Relaxed surfaces of Cu3KPt7Na4 (C2/m)

Miller indices refer to the conventional cell with roughly a = 9.2 Å, b = 5.3 Å, c = 21.4 Å, beta = 98.3°. A slab's termination, or an adsorbate's site, needn't be the most stable one. Unless it was free, the lattice is the bulk crystal's, which may come from another functional.

A (001) slab with Cu2K3Na4Pt7 beyond the crystal's formula (Cu11K6Na16Pt28), relaxed in r2SCAN:
61
Lattice="5.325 0 0 -2.6364 4.6265 0 0 0 58.6566" pbc="T T F"
K 5.288 0.022 7.678
K -0.007 3.098 8.906
Pt 1.323 0.793 10.623
Pt 3.96 0.793 10.628
Pt 2.655 3.085 10.623
Na -0.004 3.097 12.133
Cu 5.303 0.013 12.669
Na 2.65 1.554 13.216
Pt -0.008 1.554 14.746
Pt -1.325 3.864 14.725
Pt 1.334 3.864 14.746
Na 2.665 1.545 16.228
Cu -0.013 3.102 16.813
Na 5.293 0.019 17.308
Pt 2.626 0.021 18.843
Cu 1.308 2.335 18.844
Pt 3.97 2.334 18.843
Na 5.284 0.024 20.377
Cu 2.629 1.567 20.873
Na -0.051 3.124 21.459
Pt 1.28 0.806 22.942
Pt 2.622 3.115 22.942
Pt 3.94 0.805 22.962
Na -0.036 3.116 24.479
Cu 5.273 0.03 25.013
Na 2.619 1.572 25.57
Pt -0.04 1.581 27.064
Pt -1.349 3.879 27.063
Pt 1.295 3.878 27.064
K 2.623 1.57 28.796
Cu -0.032 3.113 29.328
K 5.273 0.03 29.861
Pt 2.611 0.019 31.593
Pt 1.284 2.348 31.594
Pt 3.965 2.348 31.593
Na 5.277 0.028 33.087
Cu 2.624 1.57 33.643
Na -0.029 3.111 34.178
Pt 1.292 0.794 35.715
Pt 3.957 0.795 35.694
Pt 2.638 3.111 35.715
Na -0.014 3.103 37.197
Cu 5.267 0.034 37.783
Na 2.612 1.576 38.279
Pt -0.055 1.579 39.814
Cu -1.373 3.892 39.813
Pt 1.29 3.892 39.814
Na 2.604 1.581 41.349
Cu -0.052 3.124 41.844
Na 5.231 0.055 42.428
Pt 2.579 0.046 43.91
Pt 1.26 2.362 43.932
Pt 3.926 2.363 43.91
Na 5.246 0.046 45.441
Cu 2.593 1.587 45.987
Na -0.061 3.13 46.523
Pt 1.249 0.808 48.033
Pt 3.936 0.807 48.028
Pt 2.605 3.142 48.033
K -0.058 3.128 49.751
K 2.609 1.578 50.979

A (001) slab with K4 beyond the crystal's formula (Cu12K8Na16Pt28), relaxed in r2SCAN:
64
Lattice="5.351 0 0 0 9.208 0 0 0 37.6405" pbc="T T F"
K 2.676 4.572 7.422
K 0 0.047 7.554
Cu 0 3.095 8.532
K 2.676 1.486 8.817
K 0 6.227 8.819
Pt 0 1.557 10.569
Pt 1.339 3.875 10.553
Pt 4.012 3.875 10.553
Pt 2.676 6.188 10.595
Pt 1.349 8.456 10.606
Pt 4.002 8.456 10.606
Na 2.676 1.565 12.092
Na 0 6.157 12.101
Cu 2.676 4.636 12.64
Cu 0 0.022 12.651
Na 0 3.091 13.168
Na 2.676 7.694 13.195
Pt 1.339 0.786 14.723
Pt 4.012 0.786 14.723
Pt 2.676 3.084 14.689
Pt 1.334 5.386 14.722
Pt 4.017 5.386 14.722
Pt 0 7.687 14.701
Na 0 3.074 16.203
Na 2.676 7.678 16.208
Cu 2.676 1.572 16.789
Cu 0 6.174 16.791
Na 0 0.037 17.286
Na 2.676 4.641 17.283
Cu 2.676 0.044 18.82
Pt 1.338 2.345 18.82
Pt 4.013 2.345 18.82
Cu 0 4.647 18.82
Pt 1.338 6.949 18.82
Pt 4.013 6.949 18.82
Na 0 0.05 20.357
Na 2.676 4.653 20.354
Cu 2.676 7.725 20.849
Cu 0 3.118 20.851
Na 2.676 1.616 21.438
Na 0 6.221 21.433
Pt 1.336 3.904 22.918
Pt 4.015 3.904 22.918
Pt 2.676 6.212 22.94
Pt 1.341 8.513 22.919
Pt 4.01 8.513 22.919
Pt 0 1.607 22.951
Na 0 6.204 24.446
Na 2.676 1.599 24.473
Cu 0 0.055 25
Cu 2.676 4.668 24.99
Na 0 3.126 25.549
Na 2.676 7.742 25.54
Pt 1.327 5.443 27.034
Pt 4.024 5.443 27.034
Pt 0 7.711 27.046
Pt 1.336 0.815 27.087
Pt 4.015 0.815 27.087
Pt 2.676 3.134 27.071
K 0 3.205 28.824
K 2.676 7.671 28.821
Cu 2.676 1.595 29.108
K 2.676 4.643 30.087
K 0 0.118 30.218

A (001) slab with CuK5Na4Pt3 beyond the crystal's formula (Cu22K12Na32Pt52), relaxed in r2SCAN:
118
Lattice="5.325 0 0 -0.0522 9.2531 0 0 0 58.6566" pbc="T T F"
K 2.67 5.302 6.885
K 2.674 0.44 7.899
K 0.018 3.473 9.007
K -0.026 7.22 9.717
Pt 2.637 5.525 10.184
Pt 2.687 3.031 10.602
Pt 1.323 0.847 10.722
Pt 4.044 0.842 10.715
Na 2.635 7.823 12.104
Na 0.009 3.065 12.195
Cu 2.663 4.615 12.596
Cu 0.021 0.027 12.691
Na -0.016 6.166 13.237
Na 2.676 1.557 13.265
Pt 1.329 3.867 14.691
Pt 3.988 3.866 14.714
Pt 2.645 6.177 14.671
Pt 1.301 8.477 14.729
Pt 3.964 8.478 14.708
Pt 0.007 1.548 14.784
Na 2.661 1.542 16.241
Na -0.028 6.167 16.225
Cu 0.017 3.117 16.803
Cu 2.652 7.716 16.793
Na 0.034 0.011 17.312
Na 2.671 4.652 17.285
Pt 2.698 0.018 18.833
Pt 1.359 2.339 18.833
Cu 4.02 2.338 18.831
Pt 0.016 4.653 18.83
Cu 1.332 6.96 18.832
Pt 3.991 6.961 18.831
Na 0.042 0.026 20.367
Na 2.68 4.651 20.362
Cu 2.698 1.565 20.86
Cu 0.009 6.195 20.861
Na 0.053 3.125 21.444
Na 2.688 7.751 21.446
Pt 4.047 0.806 22.932
Pt 2.706 3.116 22.93
Pt 1.358 5.433 22.932
Pt 0.017 7.743 22.931
Pt 1.387 0.806 22.954
Pt 4.023 5.433 22.953
Na 0.038 3.116 24.472
Na 2.674 7.743 24.473
Cu 0.053 0.03 25.006
Cu 2.69 4.656 25.005
Na 2.707 1.572 25.561
Na 0.018 6.199 25.561
Pt 0.04 1.581 27.062
Pt 1.35 3.879 27.06
Pt 4.03 3.878 27.06
Pt 2.676 6.207 27.062
Pt 1.341 8.504 27.061
Pt 3.986 8.505 27.06
K 2.702 1.57 28.796
K 0.013 6.197 28.795
Cu 0.032 3.113 29.328
Cu 2.669 7.74 29.328
K 0.052 0.03 29.861
K 2.688 4.656 29.861
Pt 2.714 0.02 31.595
Pt 1.36 2.349 31.596
Pt 4.04 2.348 31.597
Pt 0.025 4.646 31.595
Pt 1.351 6.975 31.597
Pt 3.997 6.975 31.596
Na 0.047 0.028 33.096
Na 2.683 4.654 33.096
Cu 2.7 1.57 33.651
Cu 0.012 6.196 33.651
Na 0.027 3.11 34.185
Na 2.664 7.737 34.184
Pt 1.366 0.794 35.703
Pt 4.032 0.793 35.725
Pt 2.684 3.111 35.727
Pt 1.343 5.42 35.725
Pt 4.003 5.421 35.703
Pt -0.004 7.737 35.725
Na 0.012 3.101 37.212
Na 2.649 7.729 37.21
Cu 0.056 0.032 37.795
Cu 2.692 4.661 37.796
Na 2.71 1.575 38.294
Na 0.023 6.201 38.29
Pt 0.049 1.574 39.826
Cu 1.37 3.888 39.825
Pt 4.031 3.888 39.824
Pt 2.692 6.209 39.824
Pt 1.347 8.518 39.825
Cu 4.006 8.52 39.825
Na 0.031 6.216 41.345
Na 2.719 1.575 41.372
Cu 0.048 3.11 41.854
Cu 2.686 7.764 41.864
Na 0.093 0.059 42.432
Na 2.729 4.685 42.415
Pt 1.402 2.36 43.943
Pt 0.058 4.679 43.873
Pt 1.373 7.002 43.949
Pt 4.037 7.002 43.927
Pt 2.745 0.05 43.985
Pt 4.061 2.359 43.966
Na 0.081 0.06 45.419
Na 2.714 4.67 45.392
Cu 0.044 6.199 45.965
Cu 2.727 1.612 46.06
Na 0.056 3.162 46.462
Na 2.703 7.657 46.552
Pt 1.346 5.384 47.941
Pt 4.067 5.38 47.935
Pt 2.703 3.196 48.054
Pt 2.752 0.702 48.472
K 0.039 8.26 48.939
K 0.046 2.754 49.65
K 2.716 5.787 50.758
K 2.72 0.925 51.772

A (001) slab with Cu2KNa4Pt7 beyond the crystal's formula (Cu11K4Na16Pt28), relaxed in r2SCAN:
59
Lattice="5.325 0 0 -2.6364 4.6265 0 0 0 56.5281" pbc="T T F"
K 2.674 1.541 7.657
Pt 0.011 1.528 9.59
Pt -1.319 3.861 9.593
Pt 1.367 3.86 9.59
Na 2.677 1.539 11.039
Cu 0.022 3.081 11.617
Na -2.63 4.623 12.149
Pt -1.311 2.304 13.685
Pt 1.358 2.305 13.663
Pt 0.037 4.625 13.685
Na -2.615 4.614 15.163
Cu 2.667 1.544 15.751
Na 0.012 3.087 16.242
Pt 1.326 0.777 17.781
Cu 3.988 0.777 17.781
Pt 2.67 3.09 17.781
Na 0.003 3.093 19.314
Cu 5.309 0.01 19.81
Na 2.629 1.567 20.396
Pt -0.024 1.558 21.878
Pt -1.343 3.875 21.899
Pt 1.323 3.876 21.878
Na 2.643 1.559 23.415
Cu -0.01 3.1 23.949
Na 5.298 0.016 24.505
Pt 2.639 0.024 26
Pt 1.33 2.322 25.999
Pt 3.974 2.321 26
K 5.302 0.013 27.731
Cu 2.646 1.557 28.264
K -0.009 3.1 28.797
Pt 1.318 0.792 30.528
Pt 3.963 0.792 30.529
Pt 2.653 3.089 30.528
Na -0.006 3.098 32.023
Cu 5.302 0.013 32.579
Na 2.65 1.555 33.113
Pt -1.326 3.865 34.629
Pt -0.009 1.555 34.65
Pt 1.333 3.864 34.65
Na 2.664 1.546 36.132
Cu -0.016 3.104 36.718
Na 5.29 0.02 37.215
Pt 2.622 0.023 38.748
Cu 1.304 2.337 38.747
Pt 3.967 2.337 38.748
Na 5.28 0.026 40.286
Cu 2.625 1.569 40.777
Na -0.054 3.126 41.365
Pt 1.278 0.809 42.843
Pt 2.619 3.115 42.843
Pt 3.935 0.808 42.865
Na -0.039 3.117 44.379
Cu 5.27 0.032 44.911
Na 2.616 1.574 45.489
Pt -0.044 1.585 46.938
Pt -1.35 3.879 46.935
Pt 1.289 3.88 46.938
K 2.619 1.573 48.871

A (001) slab with Cu2KNa2Pt beyond the crystal's formula (Cu11K4Na14Pt22), relaxed in r2SCAN:
51
Lattice="5.325 0 0 -2.6364 4.6265 0 0 0 50.0399" pbc="T T F"
K 2.671 1.542 7.287
Cu 0.013 3.087 8.422
Na -2.63 4.623 9.044
Pt 2.672 0 10.434
Pt -1.314 2.305 10.434
Pt 1.357 2.306 10.408
Na -2.616 4.615 11.965
Cu 2.67 1.543 12.519
Na 0.014 3.086 13.005
Pt 1.323 0.777 14.547
Cu 3.987 0.777 14.545
Pt 2.669 3.092 14.547
Na 0.001 3.094 16.072
Cu 5.306 0.011 16.575
Na 2.628 1.567 17.155
Pt -0.023 1.558 18.642
Pt 1.324 3.876 18.642
Pt -1.342 3.875 18.662
Na 2.643 1.559 20.176
Cu -0.011 3.101 20.713
Na 5.298 0.016 21.266
Pt 2.639 0.025 22.762
Pt 1.329 2.322 22.76
Pt 3.974 2.321 22.762
K 5.302 0.013 24.487
Cu 2.646 1.557 25.02
K -0.009 3.1 25.553
Pt 1.319 0.792 27.278
Pt 3.963 0.791 27.28
Pt 2.653 3.089 27.278
Na -0.005 3.098 28.774
Cu 5.303 0.012 29.327
Na 2.65 1.555 29.863
Pt -0.009 1.556 31.398
Pt -1.326 3.865 31.378
Pt 1.332 3.864 31.398
Na 2.664 1.546 32.885
Cu -0.014 3.102 33.465
Na 5.291 0.02 33.968
Pt 2.623 0.021 35.493
Cu 1.305 2.336 35.495
Pt 3.969 2.337 35.493
Na 5.278 0.027 37.034
Cu 2.623 1.57 37.521
Na -0.053 3.125 38.074
Pt 1.281 0.808 39.606
Pt 3.936 0.807 39.632
Pt 2.621 3.113 39.606
Na -0.039 3.117 40.996
Cu 5.279 0.026 41.618
K 2.622 1.571 42.752

A (001) slab with CuK2 beyond the crystal's formula (Cu7K4Na8Pt14), relaxed in r2SCAN:
33
Lattice="5.325 0 0 -2.6364 4.6265 0 0 0 37.6405" pbc="T T F"
K 5.298 0.016 7.334
Cu 2.646 1.557 8.561
K -0.009 3.1 8.759
Pt 1.311 0.785 10.588
Pt 3.974 0.785 10.59
Pt 2.656 3.099 10.588
Na -0.004 3.097 12.082
Cu 5.302 0.013 12.657
Na 2.65 1.555 13.182
Pt -0.008 1.557 14.721
Pt -1.324 3.864 14.699
Pt 1.332 3.863 14.721
Na 2.665 1.546 16.201
Cu -0.016 3.104 16.791
Na 5.291 0.02 17.283
Pt 2.625 0.022 18.82
Cu 1.307 2.335 18.82
Pt 3.969 2.335 18.82
Na 5.284 0.024 20.358
Cu 2.629 1.566 20.85
Na -0.051 3.124 21.439
Pt 1.282 0.807 22.92
Pt 3.938 0.806 22.941
Pt 2.622 3.113 22.92
Na -0.036 3.115 24.458
Cu 5.273 0.03 24.984
Na 2.618 1.573 25.559
Pt -0.042 1.571 27.052
Pt -1.361 3.885 27.05
Pt 1.303 3.885 27.052
K 2.623 1.57 28.881
Cu -0.032 3.113 29.079
K 5.277 0.028 30.307

A (001) slab with Cu3Na10Pt8 beyond the crystal's formula (Cu9K2Na18Pt22), relaxed in r2SCAN:
51
Lattice="5.325 0 0 -2.6364 4.6265 0 0 0 50.0399" pbc="T T F"
Na 2.684 1.535 7.915
Na 0.023 3.081 7.851
Na -2.63 4.623 9.154
Pt -1.304 2.314 10.413
Pt 1.343 2.314 10.385
Pt 0.033 4.614 10.413
Na -2.621 4.618 11.986
Cu 2.661 1.548 12.492
Na 0.007 3.09 13.008
Pt 1.323 0.78 14.536
Cu 3.981 0.781 14.533
Pt 2.665 3.091 14.536
Na 0 3.095 16.069
Cu 5.305 0.011 16.564
Na 2.627 1.568 17.15
Pt -0.024 1.558 18.634
Pt 1.323 3.876 18.634
Pt -1.343 3.875 18.654
Na 2.643 1.559 20.171
Cu -0.01 3.1 20.705
Na 5.298 0.016 21.262
Pt 2.639 0.024 22.756
Pt 1.329 2.322 22.755
Pt 3.974 2.321 22.756
K 5.302 0.014 24.486
Cu 2.646 1.557 25.02
K -0.009 3.1 25.553
Pt 1.318 0.792 27.283
Pt 3.963 0.791 27.285
Pt 2.653 3.089 27.283
Na -0.006 3.098 28.778
Cu 5.303 0.013 29.335
Na 2.65 1.555 29.869
Pt -0.008 1.555 31.406
Pt -1.326 3.865 31.385
Pt 1.334 3.864 31.406
Na 2.665 1.546 32.889
Cu -0.013 3.102 33.476
Na 5.293 0.019 33.971
Pt 2.627 0.023 35.504
Cu 1.311 2.333 35.506
Pt 3.97 2.333 35.504
Na 5.285 0.023 37.032
Cu 2.632 1.565 37.548
Na -0.048 3.122 38.053
Pt 1.271 0.8 39.627
Pt 2.623 3.126 39.627
Pt 3.95 0.799 39.654
Na -0.039 3.117 40.886
Na 2.608 1.579 42.125
Na 5.269 0.032 42.189
